Relaxed structures: P63/mmc Ru(10-10) on R-3c InF3(10-14)

7 cells of Ru(10-10) on 2 of InF3(10-14), with [1-21-3] along [1-210]; the film is strained by +0.7% and −3.9% in the plane and +1.2% along its normal. The learned potential PET-MAD placed the film on the substrate, for up to three pairs of terminations. DFT then relaxed up to 6 Å on each side of the interface, with the rest of the substrate held and the rest of the film rigid, and the same atoms of each slab alone.

The interface (F84In28Ru70), relaxed in r2SCAN+rVV10:
182
Lattice="5.0827 0 0 0 15.343 0 0 0 44.8" pbc="T T F"
F 1.116 3.408 6.913
F 1.116 11.08 6.913
F 3.954 7.295 6.951
F 3.954 14.966 6.951
In 0.065 2.79 8.418
In 5.019 6.635 8.428
In 0.065 10.462 8.418
In 5.019 14.307 8.428
F 0.828 0.858 8.547
F 4.273 4.696 8.522
F 0.828 8.529 8.547
F 4.273 12.367 8.522
F 3.441 2.084 9.336
F 1.65 5.92 9.335
F 3.441 9.755 9.336
F 1.65 13.592 9.335
F 0.933 3.143 10.272
F 4.158 6.971 10.287
F 0.933 10.815 10.272
F 4.158 14.642 10.287
In 2.567 2.33 11.24
In 2.513 6.166 11.243
In 2.567 10.002 11.24
In 2.513 13.838 11.243
F 1.75 0.426 11.264
F 3.331 4.262 11.258
F 1.75 8.097 11.264
F 3.331 11.933 11.258
F 4.245 1.588 12.185
F 0.838 5.421 12.185
F 4.245 9.259 12.185
F 0.838 13.093 12.185
F 1.673 2.641 13.098
F 3.409 6.476 13.098
F 1.673 10.312 13.098
F 3.409 14.148 13.098
In 0 1.873 14.066
F 4.277 3.791 14.066
In 0 5.709 14.066
F 0.805 7.627 14.066
In 0 9.544 14.066
F 4.277 11.462 14.066
In 0 13.38 14.066
F 0.805 15.298 14.066
F 3.409 1.105 15.034
F 1.673 4.941 15.034
F 3.409 8.777 15.034
F 1.673 12.612 15.034
F 0.868 2.172 15.933
F 4.215 6.008 15.933
F 0.868 9.844 15.933
F 4.215 13.68 15.933
In 2.541 1.405 16.901
F 3.347 3.323 16.901
In 2.541 5.24 16.901
F 1.736 7.158 16.901
In 2.541 9.076 16.901
F 3.347 10.994 16.901
In 2.541 12.912 16.901
F 1.736 14.83 16.901
F 4.215 0.637 17.869
F 0.868 4.473 17.869
F 4.215 8.308 17.869
F 0.868 12.144 17.869
F 1.673 1.704 18.767
F 3.409 5.54 18.767
F 1.673 9.376 18.767
F 3.409 13.211 18.767
In 0 0.936 19.736
F 4.277 2.854 19.736
In 0 4.772 19.736
F 0.805 6.69 19.736
In 0 8.608 19.736
F 4.277 10.526 19.736
In 0 12.444 19.736
F 0.805 14.362 19.736
F 3.409 0.169 20.704
F 1.673 4.004 20.704
F 3.409 7.84 20.704
F 1.673 11.676 20.704
F 0.902 1.184 21.598
F 4.168 5.063 21.586
F 0.919 8.899 21.576
F 4.172 12.715 21.587
F 3.331 2.423 22.465
In 2.628 0.482 22.566
In 2.483 4.301 22.587
F 1.771 6.255 22.64
In 2.601 8.151 22.567
F 3.323 10.093 22.638
In 2.486 11.988 22.585
F 1.777 13.93 22.61
F 4.336 7.52 23.549
F 4.293 15.024 23.544
F 0.778 11.31 23.578
F 0.856 3.58 23.652
F 1.789 0.865 24.412
F 3.451 4.692 24.386
F 1.684 8.537 24.381
F 3.408 12.319 24.431
F 4.194 1.903 24.972
In 0.148 0.107 25.363
F 0.89 5.603 25.385
In 0.201 7.551 25.405
F 0.844 13.477 25.353
In 4.902 3.771 25.513
In 5.016 11.594 25.479
F 4.389 9.555 25.709
F 3.205 6.915 25.862
F 1.901 10.746 25.939
F 3.261 14.497 26.138
F 1.973 3.149 26.157
Ru 0.68 2.308 27.831
Ru 2.056 4.511 27.833
Ru 3.581 6.686 27.82
Ru 4.989 8.912 27.832
Ru 4.209 0.148 27.873
Ru 1.404 11.074 27.878
Ru 2.848 13.297 27.867
Ru 1.704 0.124 28.616
Ru 3.202 2.329 28.627
Ru 4.605 4.521 28.562
Ru 1.024 6.7 28.602
Ru 2.478 8.883 28.619
Ru 3.94 11.111 28.597
Ru 0.321 13.287 28.608
Ru 4.996 1.23 30.103
Ru 1.37 3.427 30.112
Ru 2.823 5.602 30.106
Ru 4.293 7.801 30.105
Ru 0.646 9.986 30.123
Ru 2.115 12.175 30.121
Ru 3.537 14.368 30.145
Ru 2.462 1.229 30.911
Ru 3.913 3.42 30.928
Ru 0.285 5.608 30.911
Ru 1.754 7.792 30.913
Ru 3.196 9.989 30.914
Ru 4.651 12.185 30.92
Ru 1.003 14.369 30.918
Ru 4.281 0.13 32.492
Ru 0.653 2.319 32.498
Ru 2.098 4.51 32.488
Ru 3.556 6.701 32.499
Ru 5.008 8.892 32.496
Ru 1.379 11.08 32.502
Ru 2.832 13.279 32.495
Ru 1.739 0.127 33.287
Ru 3.191 2.319 33.287
Ru 4.644 4.511 33.287
Ru 1.013 6.703 33.287
Ru 2.465 8.895 33.287
Ru 3.917 11.086 33.287
Ru 0.287 13.278 33.287
Ru 5.006 1.222 34.861
Ru 1.375 3.414 34.861
Ru 2.828 5.606 34.861
Ru 4.28 7.797 34.861
Ru 0.649 9.989 34.861
Ru 2.102 12.181 34.861
Ru 3.554 14.373 34.861
Ru 2.467 1.222 35.656
Ru 3.919 3.413 35.656
Ru 0.289 5.605 35.656
Ru 1.741 7.797 35.656
Ru 3.193 9.989 35.656
Ru 4.645 12.181 35.656
Ru 1.015 14.373 35.656
Ru 4.283 0.127 37.179
Ru 0.652 2.319 37.179
Ru 2.104 4.511 37.179
Ru 3.557 6.702 37.179
Ru 5.009 8.894 37.179
Ru 1.378 11.086 37.179
Ru 2.83 13.278 37.179
Ru 1.739 0.128 37.885
Ru 3.191 2.32 37.885
Ru 4.643 4.512 37.885
Ru 1.013 6.704 37.885
Ru 2.465 8.896 37.885
Ru 3.917 11.088 37.885
Ru 0.287 13.28 37.885

The strained slab of P63/mmc Ru(10-10) alone (Ru70), relaxed in r2SCAN+rVV10:
70
Lattice="5.0827 0 0 0 15.343 0 0 0 23.04" pbc="T T F"
Ru 4.332 0.104 6.492
Ru 0.702 2.296 6.492
Ru 2.154 4.487 6.492
Ru 3.606 6.679 6.492
Ru 5.058 8.871 6.492
Ru 1.428 11.063 6.492
Ru 2.88 13.255 6.492
Ru 1.792 0.103 7.219
Ru 3.245 2.295 7.219
Ru 4.696 4.487 7.219
Ru 1.066 6.679 7.219
Ru 2.518 8.871 7.219
Ru 3.97 11.063 7.219
Ru 0.34 13.255 7.219
Ru 5.06 1.2 8.756
Ru 1.429 3.392 8.756
Ru 2.881 5.583 8.756
Ru 4.333 7.775 8.756
Ru 0.703 9.967 8.756
Ru 2.155 12.159 8.756
Ru 3.607 14.351 8.756
Ru 2.517 1.2 9.554
Ru 3.97 3.392 9.555
Ru 0.339 5.584 9.554
Ru 1.791 7.775 9.554
Ru 3.244 9.967 9.555
Ru 4.696 12.159 9.555
Ru 1.065 14.351 9.555
Ru 4.333 0.103 11.12
Ru 0.702 2.295 11.12
Ru 2.154 4.487 11.12
Ru 3.607 6.679 11.12
Ru 5.059 8.871 11.12
Ru 1.428 11.062 11.12
Ru 2.88 13.254 11.12
Ru 1.791 0.104 11.915
Ru 3.243 2.295 11.915
Ru 4.696 4.487 11.915
Ru 1.065 6.679 11.915
Ru 2.517 8.871 11.915
Ru 3.97 11.063 11.915
Ru 0.339 13.255 11.915
Ru 5.058 1.198 13.489
Ru 1.427 3.39 13.489
Ru 2.88 5.582 13.489
Ru 4.332 7.774 13.489
Ru 0.701 9.966 13.489
Ru 2.154 12.158 13.489
Ru 3.606 14.35 13.489
Ru 2.519 1.198 14.284
Ru 3.971 3.39 14.284
Ru 0.341 5.582 14.284
Ru 1.793 7.774 14.284
Ru 3.245 9.965 14.284
Ru 4.697 12.157 14.284
Ru 1.067 14.349 14.284
Ru 4.335 0.103 15.807
Ru 0.704 2.295 15.807
Ru 2.156 4.487 15.807
Ru 3.609 6.679 15.807
Ru 5.061 8.871 15.807
Ru 1.43 11.063 15.807
Ru 2.883 13.254 15.807
Ru 1.791 0.105 16.513
Ru 3.243 2.297 16.513
Ru 4.695 4.489 16.513
Ru 1.065 6.68 16.513
Ru 2.517 8.872 16.513
Ru 3.969 11.064 16.513
Ru 0.339 13.256 16.513
